Relaxed surfaces of AcCoSi (P213)

Miller indices refer to the conventional cell with roughly a = 6.3 Å. A slab's termination, or an adsorbate's site, needn't be the most stable one. Unless it was free, the lattice is the bulk crystal's, which may come from another functional.

A (110) slab (12 Ac, 12 Co and 12 Si atoms), relaxed in r2SCAN:
36
Lattice="6.3263 0 0 0 8.9468 0 0 0 28.7177" pbc="T T F"
Ac 1.092 0.102 8.019
Ac 2.234 5.147 8.731
Si 4.119 7.948 8.86
Co 0.468 2.914 9.154
Co 5.856 6.752 9.464
Si 5.368 4.569 9.688
Si 2.286 2.226 10.15
Co 2.565 8.891 10.177
Ac 5.325 1.342 10.881
Co 3.709 3.767 11.012
Si 0.923 7.539 11.019
Ac 4.108 6.705 11.918
Ac 0.956 4.458 12.376
Ac 2.174 0.862 13.218
Si 4.086 3.601 13.249
Co 0.552 7.471 13.255
Co 5.754 2.257 13.985
Si 5.362 0.014 14.086
Si 2.199 6.696 14.632
Co 2.591 4.453 14.732
Si 0.923 3.11 15.469
Ac 5.337 5.848 15.5
Co 3.715 8.186 15.463
Ac 4.119 2.253 16.341
Ac 0.945 0.005 16.8
Co 0.545 2.943 17.705
Si 4.086 8.118 17.698
Ac 2.162 5.368 17.837
Co 5.728 6.766 18.541
Si 5.449 4.484 18.568
Si 2.205 2.141 19.03
Co 2.693 8.905 19.254
Co 3.631 3.796 19.563
Si 0.956 7.709 19.857
Ac 5.398 1.563 19.986
Ac 4.255 6.608 20.699

A (210) slab (16 Ac, 16 Co and 16 Si atoms), relaxed in r2SCAN:
48
Lattice="6.3263 0 0 0 14.1461 0 0 0 26.6267" pbc="T T F"
Co 0.594 10.492 8.297
Ac 2.318 12.654 8.628
Co 2.377 7.311 8.665
Si 0.948 5.637 8.768
Ac 0.937 2.212 8.975
Si 2.375 9.501 9.089
Ac 4.046 4.637 9.237
Ac 5.422 8.384 9.252
Si 5.488 11.845 9.301
Si 4.123 1.241 9.515
Co 5.822 13.977 9.866
Co 3.844 10.663 10.335
Co 0.397 4.794 10.716
Co 2.539 1.632 11.073
Ac 2.252 7.198 11.448
Si 0.94 0.076 11.555
Si 2.149 3.765 11.739
Ac 0.969 10.862 11.815
Si 5.362 6.124 11.943
Ac 4.123 13.161 12.098
Ac 5.311 2.657 12.312
Si 4.108 9.8 12.392
Co 5.769 8.273 12.551
Co 3.71 4.906 12.946
Co 0.547 13.484 13.681
Co 2.605 10.117 14.076
Si 0.944 8.59 14.235
Ac 2.148 1.587 14.314
Ac 0.959 5.229 14.529
Si 2.199 12.266 14.684
Ac 4.132 7.528 14.812
Si 5.312 0.478 14.888
Si 4.104 4.168 15.071
Ac 5.415 11.192 15.179
Co 5.702 2.611 15.554
Co 3.56 13.596 15.91
Co 0.681 7.727 16.292
Co 2.659 4.413 16.761
Si 0.959 3.002 17.111
Si 2.324 6.545 17.326
Ac 2.258 10.006 17.375
Ac 0.883 13.753 17.39
Si 5.539 8.889 17.538
Ac 4.101 2.032 17.652
Si 4.111 12.753 17.859
Ac 5.481 5.736 17.999
Co 5.54 11.079 17.962
Co 3.757 7.898 18.329

A (100) slab (8 Ac, 8 Co and 8 Si atoms), relaxed in r2SCAN:
24
Lattice="6.3263 0 0 0 6.3263 0 0 0 27.3566" pbc="T T F"
Co 6.006 0.449 8.086
Ac 1.964 5.319 8.202
Si 0.959 2.172 8.468
Ac 4.162 2.163 9.508
Si 5.301 5.358 9.614
Co 0.573 3.761 9.983
Co 3.668 5.809 11.071
Ac 0.979 0.936 11.498
Si 2.213 4.144 11.477
Si 4.142 0.96 12.721
Ac 5.37 4.123 12.716
Co 2.624 2.623 13.1
Co 5.787 0.54 14.256
Si 0.979 2.204 14.635
Ac 2.207 5.366 14.641
Ac 4.142 2.227 15.859
Si 5.376 5.345 15.88
Co 0.505 3.681 16.286
Co 3.737 5.729 17.374
Si 2.138 4.132 17.743
Ac 0.999 1.001 17.849
Si 4.122 0.991 18.888
Ac 5.127 4.17 19.155
Co 2.843 2.714 19.27

A (111) slab (12 Ac, 12 Co and 12 Si atoms), relaxed in r2SCAN with the first 12 atoms held:
36
Lattice="8.9468 0 0 4.4734 7.7482 0 0 0 25.9571" pbc="T T F"
Ac 8.947 5.165 11.553
Si 4.473 2.583 11.874
Co 5.248 0.447 12.018
Co 2.237 2.979 12.018
Co 5.935 4.322 12.018
Ac 2.237 0.29 12.968
Ac 7.577 1.792 12.968
Ac 3.606 5.666 12.968
Si 10.297 3.362 14.079
Si 6.71 4.898 14.079
Si 9.834 7.236 14.079
Co 8.947 5.165 14.405
Ac 0 0 7.919
Si 8.947 5.165 8.249
Co 9.441 2.993 8.537
Co 6.818 5.824 8.537
Co 10.582 6.68 8.537
Ac 3.637 0.42 9.221
Ac 6.765 2.94 9.221
Ac 3.018 4.388 9.221
Si 9.866 2.059 10.464
Si 5.797 5.922 10.464
Si 11.177 7.515 10.464
Co 0 0 10.655
Ac 4.473 2.583 15.071
Si 0 0 15.531
Co 6.708 0.369 15.645
Co 1.439 1.755 15.645
Co 5.274 5.625 15.645
Ac 8.127 2.937 16.754
Ac 11.287 5.57 16.754
Ac 7.427 6.99 16.754
Si 5.69 0.885 17.517
Si 2.395 2.378 17.517
Si 5.335 4.485 17.517
Co 4.473 2.583 18.094
